Relaxed surfaces of Tl3CaCdTa3O14 (C2/c)

Miller indices refer to the conventional cell with roughly a = 12.9 Å, b = 7.4 Å, c = 12.8 Å, beta = 109.4°. A slab's termination, or an adsorbate's site, needn't be the most stable one. Unless it was free, the lattice is the bulk crystal's, which may come from another functional.

A (010) slab (6 Ca, 6 Cd, 84 O, 18 Ta and 18 Tl atoms), relaxed in r2SCAN with the first 64 atoms held:
132
Lattice="12.6366 0 0 4.5224 12.2018 0 0 0 26.828" pbc="T T F"
O 8.598 3.29 11.26
O 14.879 8.912 11.26
O 4.136 5.203 11.435
O 6.704 6.999 11.435
Tl 0 0 11.539
Tl 6.318 0 11.539
O 10.51 1.155 11.518
Ta 4.195 3.074 11.492
Tl 2.261 6.101 11.539
Tl 8.579 6.101 11.539
Ta 6.646 9.128 11.492
O 12.967 11.047 11.518
O 4.192 1.155 11.56
Ta 10.513 3.074 11.586
O 10.455 5.203 11.642
O 13.023 6.999 11.642
Ta 12.964 9.128 11.586
O 6.649 11.047 11.56
O 2.28 3.29 11.817
O 8.561 8.912 11.817
O 12.253 3.479 12.302
O 11.224 8.723 12.302
O 0.995 1.087 13.093
O 9.846 11.115 13.093
O 7.523 0.924 13.334
O 4.931 3.162 13.273
O 5.909 9.04 13.273
O 15.955 11.278 13.334
Ca 3.159 0 13.41
Tl 9.477 0 13.425
Ta 1.131 3.05 13.414
Cd 7.449 3.05 13.414
Tl 5.42 6.101 13.402
Ca 11.739 6.101 13.418
Cd 3.392 9.151 13.414
Ta 9.71 9.151 13.414
O 7.375 5.177 13.494
O 3.465 7.025 13.494
O 9.966 2.939 13.555
O 13.511 9.263 13.555
O 13.903 5.014 13.735
O 9.574 7.188 13.735
O 2.645 2.622 14.526
O 8.196 9.58 14.526
O 12.618 2.811 15.011
O 10.859 9.39 15.011
O 4.443 0.898 15.186
Ta 4.385 3.027 15.242
Ta 6.456 9.175 15.242
O 6.398 11.304 15.186
Tl 0 0 15.289
Tl 6.318 0 15.289
Ta 10.703 3.027 15.336
O 4.388 4.946 15.31
O 10.706 4.946 15.268
Tl 2.261 6.101 15.289
Tl 8.579 6.101 15.289
O 6.453 7.256 15.31
O 12.771 7.256 15.268
Ta 12.774 9.175 15.336
O 10.761 0.898 15.393
O 12.716 11.304 15.393
O 6.3 2.811 15.568
O 4.541 9.39 15.568
O 2.663 4.539 6.979
O 13.232 7.907 7.092
O 4.794 1.948 7.284
O 10.703 9.227 7.606
Tl 14.611 6.431 7.684
O 12.455 11.393 7.826
Ta 4.055 3.591 7.872
Ta 12.465 9.432 7.974
Tl 6.357 0.657 8.051
O 7.774 2.542 8.064
O 5.284 4.84 8.184
O 3.543 7.634 8.708
O 14.416 9.892 8.67
Cd 9.164 9.078 9.127
Ca 5.847 6.781 9.349
O 9.379 11.501 9.332
O 13.506 5.375 9.391
O 3.322 3.126 9.525
O 7.659 5.181 9.475
O 7.075 8.914 9.551
Ca 14 12.127 9.619
Tl 3.026 0.112 9.749
Ta 7.489 3.382 9.672
Ta 15.904 9.294 9.714
O 1.205 1.005 9.815
Cd 13.502 3.149 9.818
Tl 11.572 6.102 9.781
O 9.824 7.078 9.751
O 12.274 8.925 9.794
O 11.268 3.269 9.863
O 16.238 11.168 9.911
O 7.344 1.013 10.056
O 5.794 3.231 10.487
O 4.824 8.81 10.76
O 8.881 2.709 16.068
O 14.374 9.332 16.341
O 3.287 7.114 16.772
O 7.658 5.067 16.917
Tl 2.993 0.001 17.047
O 3.694 2.824 17.034
O 9.784 7.106 17.013
Cd 9.445 9.25 17.01
O 7.211 9.37 16.965
O 1.245 0.977 17.077
Ta 7.324 3.193 17.114
Tl 11.606 6.213 17.079
Ca 5.421 6.026 17.209
Ta 16.068 9.483 17.156
O 11.132 2.813 17.277
O 11.901 9.227 17.303
O 16.239 11.282 17.353
O 9.449 11.476 17.437
Ca 9.905 0.68 17.479
O 13.437 5.4 17.496
Cd 13.221 2.977 17.701
O 7.6 1.533 18.12
O 5.836 3.791 18.158
O 13.863 10.941 18.644
Tl 14.937 6.758 18.777
O 3.717 8.643 18.764
Ta 3.886 3.331 18.854
O 3.876 5.292 19.002
Ta 12.634 9.691 18.956
Tl 6.031 0.33 19.144
O 2.124 3.126 19.222
O 13.373 8.049 19.544
O 4.652 1.806 19.736
O 11.243 10.64 19.849

A (010) slab (10 Ca, 10 Cd, 140 O, 30 Ta and 30 Tl atoms), relaxed in r2SCAN with the first 80 atoms held:
220
Lattice="12.6366 0 0 4.5224 12.2018 0 0 0 34.3289" pbc="T T F"
O 7.375 5.177 13.494
O 3.465 7.025 13.494
O 9.966 2.939 13.555
O 13.511 9.263 13.555
O 13.903 5.014 13.735
O 9.574 7.188 13.735
O 2.645 2.622 14.526
O 8.196 9.58 14.526
O 12.618 2.811 15.011
O 10.859 9.39 15.011
O 4.443 0.898 15.186
Ta 4.385 3.027 15.242
Ta 6.456 9.175 15.242
O 6.398 11.304 15.186
Tl 0 0 15.289
Tl 6.318 0 15.289
Ta 10.703 3.027 15.336
O 4.388 4.946 15.31
O 10.706 4.946 15.268
Tl 2.261 6.101 15.289
Tl 8.579 6.101 15.289
O 6.453 7.256 15.31
O 12.771 7.256 15.268
Ta 12.774 9.175 15.336
O 10.761 0.898 15.393
O 12.716 11.304 15.393
O 6.3 2.811 15.568
O 4.541 9.39 15.568
O 8.963 2.622 16.053
O 14.514 9.58 16.053
O 7.585 5.014 16.844
O 3.256 7.188 16.844
O 3.648 2.939 17.023
O 7.193 9.263 17.023
O 13.694 5.177 17.084
O 9.784 7.025 17.084
Tl 3.159 0 17.153
Ca 9.477 0 17.168
O 1.204 0.924 17.245
Cd 1.131 3.05 17.164
Ta 7.449 3.05 17.164
Ca 5.42 6.101 17.161
Tl 11.739 6.101 17.176
Ta 3.392 9.151 17.164
Cd 9.71 9.151 17.164
O 9.636 11.278 17.245
O 11.25 3.162 17.306
O 12.228 9.04 17.306
O 7.313 1.087 17.485
O 16.164 11.115 17.485
O 5.935 3.479 18.276
O 4.906 8.723 18.276
O 8.598 3.29 18.761
O 14.879 8.912 18.761
O 4.136 5.203 18.936
O 6.704 6.999 18.936
Tl 0 0 19.04
Tl 6.318 0 19.04
O 10.51 1.155 19.019
Ta 4.195 3.074 18.993
Tl 2.261 6.101 19.04
Tl 8.579 6.101 19.04
Ta 6.646 9.128 18.993
O 12.967 11.047 19.019
O 4.192 1.155 19.061
Ta 10.513 3.074 19.087
O 10.455 5.203 19.143
O 13.023 6.999 19.143
Ta 12.964 9.128 19.087
O 6.649 11.047 19.061
O 2.28 3.29 19.318
O 8.561 8.912 19.318
O 12.253 3.479 19.803
O 11.224 8.723 19.803
O 0.995 1.087 20.594
O 9.846 11.115 20.594
O 7.523 0.924 20.834
O 4.931 3.162 20.774
O 5.909 9.04 20.774
O 15.955 11.278 20.834
O 2.897 4.62 7
O 13.194 7.823 7.052
O 4.73 1.823 7.204
O 10.687 9.147 7.584
Tl 14.64 6.442 7.684
O 12.423 11.301 7.838
Ta 4.133 3.475 7.864
Tl 6.315 0.558 8.043
O 7.674 2.509 8.036
Ta 12.455 9.332 7.991
O 5.565 4.462 8.359
O 3.634 7.61 8.619
O 14.416 9.812 8.566
Cd 9.17 9.069 9.069
O 9.272 11.482 9.26
O 13.566 5.445 9.41
O 3.351 3.022 9.481
Ta 7.349 3.493 9.555
O 7.663 5.316 9.553
Ca 5.646 6.597 9.558
O 7.115 8.742 9.551
Ca 13.957 12.064 9.587
Tl 2.996 0.226 9.715
Ta 15.851 9.219 9.663
O 1.148 1.091 9.762
Cd 13.579 3.244 9.81
O 11.341 3.505 9.784
O 12.317 8.774 9.784
Tl 11.645 6.151 9.889
O 9.883 7.131 9.902
O 16.182 11.088 9.902
O 7.264 0.899 10.03
O 5.84 3.176 10.652
O 4.794 8.782 10.74
O 8.625 3.174 10.96
O 14.847 8.653 11.139
O 4.136 5.255 11.245
O 10.566 1.197 11.345
Ta 6.607 9.143 11.348
Tl 12.611 0.059 11.433
Ta 10.531 3.154 11.415
O 13.07 10.912 11.415
O 6.591 11.066 11.417
Ta 4.165 3.13 11.534
Tl 8.562 6.234 11.494
O 4.039 1.229 11.594
O 6.597 7.046 11.635
Tl 10.834 12.19 11.563
Tl 2.266 6.044 11.733
Ta 12.94 9.055 11.669
O 2.242 3.413 11.814
O 10.36 5.148 11.811
O 13.015 6.933 11.789
O 8.5 9.009 11.879
O 12.265 3.415 12.291
O 11.188 8.763 12.258
O 1.02 1.081 13.058
O 9.871 11.154 13.066
O 15.938 11.315 13.25
O 7.602 0.933 13.314
O 4.923 3.266 13.251
O 5.895 9.114 13.277
Tl 9.538 0.094 13.369
Ta 13.743 3.002 13.415
Cd 7.581 3.067 13.437
Tl 5.458 6.157 13.405
Ta 9.668 9.122 13.398
Cd 3.545 9.18 13.359
Ca 7.652 12.138 13.388
Ca 11.706 6.026 13.48
Ca 7.649 12.127 20.849
Tl 9.515 0.056 20.923
Ta 13.725 3.021 20.931
Ca 11.709 6.037 20.941
Ta 9.686 9.103 20.913
Cd 3.524 9.168 20.892
Cd 7.602 3.079 20.97
Tl 5.481 6.195 20.96
O 3.545 7.033 21.015
O 9.952 3.013 21.051
O 7.359 5.214 21.079
O 13.503 9.367 21.078
O 13.928 5.053 21.262
O 9.599 7.182 21.271
O 8.208 9.516 22.038
O 2.609 2.662 22.071
O 4.436 0.832 22.54
O 12.557 2.908 22.45
O 10.822 9.514 22.515
O 6.303 11.249 22.518
Tl 10.845 12.145 22.595
O 10.654 0.945 22.694
Ta 4.36 2.955 22.659
O 12.619 7.33 22.735
Tl 12.619 0.133 22.835
Tl 14.892 6.089 22.766
Ta 12.745 9.23 22.795
O 4.491 4.811 22.913
O 10.648 4.965 22.912
Tl 8.554 6.16 22.896
Ta 6.473 9.254 22.914
Ta 10.664 3.042 22.981
O 6.509 7.298 22.984
O 12.716 11.356 23.084
O 6.267 2.552 23.19
O 4.568 9.274 23.369
O 8.851 2.681 23.589
O 14.419 9.277 23.677
O 3.207 7 24.299
Tl 3.066 0.05 24.44
O 1.304 1.03 24.427
O 7.602 4.987 24.427
O 3.738 2.673 24.545
Cd 9.522 9.345 24.518
O 7.283 9.606 24.545
Tl 11.576 6.327 24.614
O 9.727 7.192 24.567
Ta 7.271 3.118 24.666
Ca 5.377 5.963 24.742
Ca 9.703 0.496 24.771
O 11.173 2.641 24.778
O 11.931 9.123 24.848
Ta 15.928 9.594 24.774
O 16.242 11.417 24.776
O 9.509 11.545 24.919
O 13.329 5.381 25.069
Cd 13.227 2.968 25.26
O 7.691 1.509 25.71
O 5.837 3.712 25.763
O 14.145 10.563 25.969
Ta 3.876 3.231 26.338
Tl 14.895 6.659 26.286
O 3.617 8.61 26.293
O 3.843 5.2 26.491
Ta 12.713 9.576 26.465
Tl 6.06 0.342 26.645
O 2.107 3.046 26.745
O 13.309 7.924 27.125
O 4.615 1.722 27.277
O 11.476 10.72 27.329
